Relaxed crystal structures

PrPd2Al3 (P6/mmm), relaxed in r2SCAN:
{"group": "P6/mmm", "cell": {"a": 5.468, "c": 4.232}, "sites": [["Pr", "1a", 0, 0, 0], ["Pd", "2c", "1/3", "2/3", 0], ["Al", "3g", 0.5, 0, 0.5]]}

PrPd6Si4 (P-6m2), relaxed in r2SCAN:
{"group": "P-6m2", "cell": {"a": 7.075, "c": 3.965}, "sites": [["Pr", "1a", 0, 0, 0], ["Pd", "3j", 0.5336, 0.4664, 0], ["Pd", "3k", 0.1998, 0.8002, 0.5], ["Si", "1c", "1/3", "2/3", 0], ["Si", "3k", 0.8014, 0.1986, 0.5]]}

PrPdSb (P63mc), relaxed in r2SCAN:
{"group": "P6_3mc", "cell": {"a": 4.603, "c": 8.076}, "sites": [["Pr", "2a", 0, 0, 0.25], ["Pd", "2b", "1/3", "2/3", 0.4674], ["Sb", "2b", "1/3", "2/3", 0.0114]]}

PrPd2Ag7 (P4/mmm), relaxed in r2SCAN:
{"group": "P4/mmm", "cell": {"a": 4.158, "c": 20.968}, "sites": [["Pd", "2f", 0, 0.5, 0], ["Pr", "2g", 0, 0, 0.0988], ["Pd", "2h", 0.5, 0.5, 0.1017], ["Ag", "4i", 0, 0.5, 0.2115], ["Ag", "2g", 0, 0, 0.3089], ["Ag", "2h", 0.5, 0.5, 0.3074], ["Ag", "4i", 0, 0.5, 0.4041], ["Ag", "1b", 0, 0, 0.5], ["Ag", "1d", 0.5, 0.5, 0.5]]}

PrPd4Ag5 (P4/mmm), relaxed in r2SCAN:
{"group": "P4/mmm", "cell": {"a": 4.168, "c": 20.157}, "sites": [["Pd", "2f", 0, 0.5, 0], ["Pr", "2g", 0, 0, 0.1048], ["Pd", "2h", 0.5, 0.5, 0.1041], ["Pd", "4i", 0, 0.5, 0.2078], ["Ag", "2g", 0, 0, 0.3023], ["Ag", "2h", 0.5, 0.5, 0.3013], ["Ag", "4i", 0, 0.5, 0.4005], ["Ag", "1b", 0, 0, 0.5], ["Ag", "1d", 0.5, 0.5, 0.5]]}

PrPd5Cu2 (I4/mmm), relaxed in PBEsol:
{"group": "I4/mmm", "cell": {"a": 4.183, "c": 14.122}, "sites": [["Pr", "2a", 0, 0, 0], ["Pd", "2b", 0, 0, 0.5], ["Pd", "8g", 0, 0.5, 0.1445], ["Cu", "4e", 0, 0, 0.2516]]}

KPd3Si2 (P6/mmm), relaxed in r2SCAN:
{"group": "P6/mmm", "cell": {"a": 6.016, "c": 3.468}, "sites": [["K", "1a", 0, 0, 0], ["Si", "2c", "1/3", "2/3", 0], ["Pd", "3g", 0.5, 0, 0.5]]}

KPd3Si2 (Imma), relaxed in r2SCAN:
{"group": "Imma", "cell": {"a": 6.951, "b": 10.318, "c": 5.869}, "sites": [["K", "4e", 0, 0.25, 0.7246], ["Pd", "4c", 0.25, 0.25, 0.25], ["Pd", "8f", 0.2961, 0, 0], ["Si", "8h", 0, 0.0746, 0.1908]]}

NaPd3Si2 (Imma), relaxed in PBEsol:
{"group": "Imma", "cell": {"a": 7.024, "b": 9.79, "c": 5.659}, "sites": [["Na", "4e", 0, 0.25, 0.7173], ["Pd", "4c", 0.25, 0.25, 0.25], ["Pd", "8f", 0.2985, 0, 0], ["Si", "8h", 0, 0.0769, 0.1829]]}

PrPd5Zn2 (I4/mmm), relaxed in PBEsol:
{"group": "I4/mmm", "cell": {"a": 4.158, "c": 14.664}, "sites": [["Pr", "2a", 0, 0, 0], ["Pd", "2b", 0, 0, 0.5], ["Pd", "8g", 0, 0.5, 0.1442], ["Zn", "4e", 0, 0, 0.2523]]}

ThPd2Si2 (I4/mmm), relaxed in PBEsol:
{"group": "I4/mmm", "cell": {"a": 4.187, "c": 9.959}, "sites": [["Th", "2a", 0, 0, 0], ["Pd", "4d", 0, 0.5, 0.25], ["Si", "4e", 0, 0, 0.3813]]}
